Relaxed structures: RbGeFBr2

One point defect at a time was put into RbGeFBr2: F vacancy; Br vacancy. The perfect cell has 40 atoms. Its lattice was held, and the atoms relaxed.

RbGeFBr2 (P21/m), relaxed in r2SCAN+D3(BJ):
{"group": "P2_1/m", "cell": {"a": 5.455, "b": 8.081, "c": 8.043, "beta": 109.16}, "sites": [["Br", "4f", 0.3496, 0.5176, 0.7055], ["F", "2e", 0.2003, 0.75, 0.9796], ["Ge", "2e", 0.4998, 0.25, 0.0689], ["Rb", "2e", 0.1579, 0.75, 0.3134]]}

A neutral F vacancy in RbGeFBr2 (P21/m), 40-atom cell, spin-polarized, relaxed in HSE06:
39
Lattice="11.3638 0 0.0016 -3.243 -8.1755 -7.8322 -3.243 8.1755 -7.8322" pbc="T T T"
Br 2.179 0.143 -13.383
Br -3.392 0.152 -13.355
Rb 5.029 -2.044 -13.272
Rb -0.618 -2.044 -13.088
Rb 2.264 2.006 -10.338
Rb -3.432 2.106 -10.307
Br 5.091 -3.935 -10.173
Br 5.091 -0.153 -10.173
Br -0.633 -3.939 -10.093
Br -0.633 -0.149 -10.093
Br -0.549 4.243 -10.146
Br 5.013 4.238 -10.089
Ge 5.406 -2.044 -8.486
Ge -0.186 6.132 -8.477
Ge -0.306 -2.044 -8.405
Ge 5.119 6.132 -8.384
F 3.674 -2.044 -7.974
F -2.033 -2.044 -7.889
F -1.899 6.132 -7.93
F 6.894 -6.157 -7.728
F 1.249 -6.135 -7.734
F 1.249 2.048 -7.734
F 6.894 2.069 -7.728
Ge -0.479 -6.144 -7.218
Ge 5.159 -6.127 -7.24
Ge 5.159 2.039 -7.24
Ge -0.479 2.056 -7.218
Br 5.422 3.945 -5.551
Br -0.171 -4.237 -5.543
Br 5.501 -4.244 -5.547
Br -0.171 0.149 -5.543
Br 5.501 0.157 -5.547
Br -0.149 3.935 -5.523
Rb 2.653 -2.044 -5.377
Rb 8.31 -2.044 -5.291
Rb -0.189 1.982 -2.475
Rb 5.507 2.082 -2.506
Br 2.694 -0.156 -2.313
Br 8.256 -0.15 -2.256

A neutral F vacancy in RbGeFBr2 (P21/m), 40-atom cell, spin-polarized, relaxed in PBEsol:
39
Lattice="11.3195 0 -0.111 -3.1495 -7.9376 -7.4598 -3.1495 7.9376 -7.4598" pbc="T T T"
Br 2.248 0.06 -12.903
Br -3.304 0.059 -12.832
Rb 5.085 -1.984 -12.658
Rb -0.532 -1.984 -12.45
Rb 2.407 1.95 -10.011
Rb -3.266 2.034 -9.921
Br 5.232 -3.907 -9.686
Br 5.232 -0.062 -9.686
Br -0.474 -3.911 -9.586
Br -0.474 -0.057 -9.586
Br -0.389 4.032 -9.606
Br 5.156 4.038 -9.595
Ge 5.441 -1.984 -7.928
Ge -0.15 5.953 -7.864
Ge -0.254 -1.984 -7.829
Ge 5.192 5.953 -7.821
F 3.651 -1.984 -7.612
F 7.033 -5.973 -7.499
F 1.415 -5.948 -7.45
F -2.039 -1.984 -7.498
F 1.415 1.979 -7.45
F 7.033 2.005 -7.499
F -1.93 5.953 -7.543
Ge 5.242 -5.941 -7.202
Ge 5.242 1.972 -7.202
Ge -0.374 -5.962 -7.128
Ge -0.374 1.994 -7.128
Br -0.175 -4.027 -5.379
Br 5.487 -4.022 -5.438
Br -0.175 0.059 -5.379
Br 5.487 0.053 -5.438
Br -0.155 3.91 -5.372
Br 5.398 3.908 -5.443
Rb 2.649 -1.984 -5.063
Rb 8.291 -1.984 -5.049
Rb 5.556 2.019 -2.551
Rb -0.116 1.935 -2.461
Br 2.761 -0.063 -2.146
Br 8.306 -0.069 -2.135

A neutral F vacancy in RbGeFBr2 (P21/m), 40-atom cell, spin-polarized, relaxed in r2SCAN:
39
Lattice="11.1761 0 -0.1207 -3.1051 -8.1017 -7.6631 -3.1051 8.1017 -7.6631" pbc="T T T"
Br 2.261 0.144 -13.16
Rb 5.065 -2.025 -13.128
Br -3.239 0.136 -13.084
Rb -0.488 -2.025 -12.897
Rb 2.368 1.985 -10.153
Br 5.168 -3.91 -10.056
Br 5.168 -0.141 -10.056
Rb -3.233 2.082 -10.067
Br -0.385 4.192 -9.973
Br 5.09 4.189 -9.989
Br -0.472 -3.917 -9.929
Br -0.472 -0.134 -9.929
Ge 5.463 -2.025 -8.354
Ge -0.041 6.076 -8.291
Ge 5.137 6.076 -8.277
Ge -0.161 -2.025 -8.23
F 3.719 -2.025 -7.895
F -1.899 -2.025 -7.766
F -1.766 6.076 -7.797
F 1.29 -6.077 -7.591
F 6.852 -6.087 -7.645
F 1.29 2.026 -7.591
F 6.852 2.036 -7.645
Ge 5.107 -6.063 -7.201
Ge 5.107 2.012 -7.201
Ge -0.451 -6.091 -7.126
Ge -0.451 2.04 -7.126
Br 5.425 -4.185 -5.497
Br 5.425 0.135 -5.497
Br 5.367 3.906 -5.497
Br -0.163 -4.187 -5.438
Br -0.163 0.137 -5.438
Br -0.134 3.915 -5.421
Rb 2.63 -2.025 -5.339
Rb 8.201 -2.025 -5.33
Rb 5.473 2.066 -2.49
Rb -0.128 1.969 -2.404
Br 2.72 -0.141 -2.31
Br 8.195 -0.138 -2.326

A neutral F vacancy in RbGeFBr2 (P21/m), 40-atom cell, spin-polarized, relaxed in r2SCAN+D3(BJ):
39
Lattice="10.9086 0 -0.2143 -2.9644 -8.0808 -7.5406 -2.9644 8.0808 -7.5406" pbc="T T T"
Rb 5.038 -2.02 -13.006
Br 2.29 0.147 -13.008
Br -3.084 0.143 -12.882
Rb -0.399 -2.02 -12.722
Br 5.166 -3.894 -9.976
Br 5.166 -0.146 -9.976
Rb 2.422 1.975 -10.039
Rb -3.042 2.078 -9.906
Br 5.084 4.181 -9.934
Br -0.345 -3.904 -9.802
Br -0.345 -0.136 -9.802
Br -0.257 4.188 -9.849
Ge 5.412 -2.02 -8.263
Ge 0.046 6.061 -8.154
Ge 5.04 6.061 -8.221
Ge -0.075 -2.02 -8.097
F 3.653 -2.02 -7.864
F -1.829 -2.02 -7.693
F -1.694 6.061 -7.715
F 6.8 -6.075 -7.57
F 6.8 2.035 -7.57
F 1.367 -6.065 -7.47
F 1.367 2.025 -7.47
Ge 5.04 -6.052 -7.183
Ge 5.04 2.012 -7.183
Ge -0.389 -6.076 -7.062
Ge -0.389 2.036 -7.062
Br 5.311 -4.183 -5.471
Br 5.311 0.142 -5.471
Br 5.254 3.893 -5.467
Br -0.142 -4.181 -5.366
Rb 8.023 -2.02 -5.356
Br -0.142 0.141 -5.366
Rb 2.589 -2.02 -5.3
Br -0.12 3.897 -5.342
Rb 5.386 2.065 -2.499
Br 8.049 -0.141 -2.393
Rb -0.077 1.962 -2.365
Br 2.707 -0.147 -2.308

A neutral Br vacancy in RbGeFBr2 (P21/m), 40-atom cell, spin-polarized, relaxed in HSE06:
39
Lattice="11.3638 0 0.0016 -3.243 -8.1755 -7.8322 -3.243 8.1755 -7.8322" pbc="T T T"
Br -3.406 0.152 -13.384
Rb 4.972 -1.961 -13.293
Rb -0.592 -2.071 -13.192
Br 2.195 0.247 -13.169
Rb -3.279 1.925 -10.294
Br 5.092 -3.899 -10.168
Rb 2.312 2.134 -10.227
Br -0.573 4.248 -10.162
Br -0.651 -3.965 -10.133
Br -0.48 -0.18 -10.126
Br 5.095 -0.094 -10.14
Ge 5.27 5.776 -8.57
Ge -0.284 -2.09 -8.459
Ge 5.382 -2.019 -8.474
Ge -0.253 6.142 -8.466
F -2.027 -2.004 -7.988
F 3.647 -2.042 -7.979
F -1.988 6.159 -7.981
F 3.558 5.928 -7.927
F 6.911 2.222 -7.805
F 1.2 -5.99 -7.657
F 1.242 2.103 -7.683
F 6.927 -6.235 -7.644
Ge 5.176 2.243 -7.296
Ge -0.535 -6.089 -7.171
Ge -0.499 2.075 -7.2
Ge 5.202 -6.17 -7.116
Br 5.418 0.243 -5.719
Br 5.57 -4.196 -5.504
Rb 8.247 -1.891 -5.462
Br -0.186 0.158 -5.544
Br -0.246 3.938 -5.505
Br 5.511 3.942 -5.466
Br -0.349 -4.24 -5.4
Rb 2.602 -2.059 -5.39
Rb -0.256 1.927 -2.449
Rb 5.557 2.003 -2.423
Br 8.249 -0.383 -2.339
Br 2.701 -0.137 -2.315

A neutral Br vacancy in RbGeFBr2 (P21/m), 40-atom cell, spin-polarized, relaxed in PBEsol:
39
Lattice="11.3195 0 -0.111 -3.1495 -7.9376 -7.4598 -3.1495 7.9376 -7.4598" pbc="T T T"
Br -3.309 0.042 -12.848
Br 2.245 0.11 -12.776
Rb 5.104 -1.893 -12.55
Rb -0.548 -2.022 -12.439
Rb -3.109 1.896 -9.962
Rb 2.378 2.008 -9.95
Br 5.197 -3.869 -9.664
Br 5.237 0.1 -9.694
Br -0.438 -3.969 -9.573
Br -0.352 -0.095 -9.594
Br -0.43 4.054 -9.632
Ge -0.21 -2.031 -7.851
Ge 5.388 -1.844 -7.933
Ge 5.38 5.482 -7.793
Ge -0.236 5.948 -7.831
F -2.009 -1.978 -7.59
F 3.596 -1.873 -7.649
F 7.077 2.395 -7.649
F 7.041 -6.069 -7.465
F 3.583 5.604 -7.473
F -2.023 5.947 -7.522
F 1.403 -5.916 -7.426
F 1.382 2.026 -7.416
Ge 5.284 2.479 -7.339
Ge 5.255 -6.028 -7.134
Ge -0.389 -5.942 -7.131
Ge -0.409 2.007 -7.114
Br 5.458 0.172 -5.661
Br 5.482 -4.034 -5.468
Br -0.212 0.064 -5.39
Br -0.236 3.899 -5.353
Br -0.255 -4.016 -5.33
Rb 8.192 -1.859 -5.255
Br 5.502 3.925 -5.239
Rb 2.657 -1.904 -5.074
Rb 5.671 1.796 -2.493
Rb -0.207 1.914 -2.457
Br 8.353 -0.511 -2.134
Br 2.708 -0.042 -2.106

A neutral Br vacancy in RbGeFBr2 (P21/m), 40-atom cell, spin-polarized, relaxed in r2SCAN:
39
Lattice="11.1761 0 -0.1207 -3.1051 -8.1017 -7.6631 -3.1051 8.1017 -7.6631" pbc="T T T"
Rb 5.033 -1.948 -13.114
Br -3.243 0.144 -13.113
Rb -0.471 -2.043 -12.968
Br 2.267 0.208 -13.01
Rb -3.131 1.941 -10.063
Rb 2.411 2.124 -10.082
Br -0.496 -3.939 -9.957
Br 5.161 -3.889 -10.046
Br 5.146 -0.087 -10.022
Br -0.429 4.195 -9.986
Br -0.333 -0.152 -9.938
Ge 5.336 5.681 -8.443
Ge -0.136 -2.066 -8.267
Ge 5.433 -2.007 -8.341
Ge -0.115 6.08 -8.272
F 3.688 -2.038 -7.896
F -1.885 -1.987 -7.834
F 3.622 5.841 -7.831
F -1.858 6.088 -7.826
F 6.875 2.214 -7.702
F 6.878 -6.178 -7.599
F 1.295 2.101 -7.563
F 1.238 -5.945 -7.541
Ge 5.126 2.254 -7.254
Ge 5.142 -6.125 -7.124
Ge -0.504 -6.036 -7.094
Ge -0.452 2.064 -7.12
Br 5.339 0.232 -5.661
Br 5.497 -4.156 -5.489
Rb 8.149 -1.869 -5.468
Br -0.142 0.15 -5.452
Br -0.21 3.924 -5.407
Br 5.445 3.93 -5.396
Br -0.314 -4.178 -5.323
Rb 2.605 -2.049 -5.341
Rb -0.19 1.925 -2.402
Rb 5.504 1.983 -2.433
Br 8.188 -0.374 -2.341
Br 2.701 -0.127 -2.298

A neutral Br vacancy in RbGeFBr2 (P21/m), 40-atom cell, spin-polarized, relaxed in r2SCAN+D3(BJ):
39
Lattice="10.9086 0 -0.2143 -2.9644 -8.0808 -7.5406 -2.9644 8.0808 -7.5406" pbc="T T T"
Rb 5.005 -1.906 -13.002
Rb -0.345 -2.078 -12.863
Br -3.04 0.154 -12.916
Br 2.274 0.228 -12.878
Br 5.194 -3.863 -9.972
Rb 2.494 2.209 -9.967
Br 5.091 -0.088 -9.942
Rb -2.98 1.921 -9.887
Br -0.406 -3.908 -9.848
Br -0.175 -0.146 -9.831
Br -0.346 4.188 -9.85
Ge 5.292 5.584 -8.46
Ge 5.381 -1.998 -8.255
Ge -0.064 -2.039 -8.15
Ge -0.039 6.075 -8.14
F 3.624 -2.068 -7.861
F 3.556 5.649 -7.883
F -1.824 -1.929 -7.767
F -1.795 6.119 -7.751
F 6.836 2.119 -7.576
F 6.838 -6.173 -7.532
F 1.309 -5.86 -7.395
F 1.387 2.127 -7.446
Ge 5.074 2.201 -7.182
Ge 5.087 -6.094 -7.116
Ge -0.374 2.061 -7.063
Ge -0.446 -6.002 -7.011
Br 5.179 0.224 -5.579
Br 5.427 -4.132 -5.469
Rb 7.987 -1.815 -5.464
Br -0.077 0.159 -5.379
Rb 2.549 -2.105 -5.308
Br -0.211 3.916 -5.344
Br 5.382 3.893 -5.342
Br -0.352 -4.17 -5.217
Rb -0.133 1.902 -2.369
Rb 5.413 2.033 -2.406
Br 8.003 -0.358 -2.338
Br 2.714 -0.129 -2.307
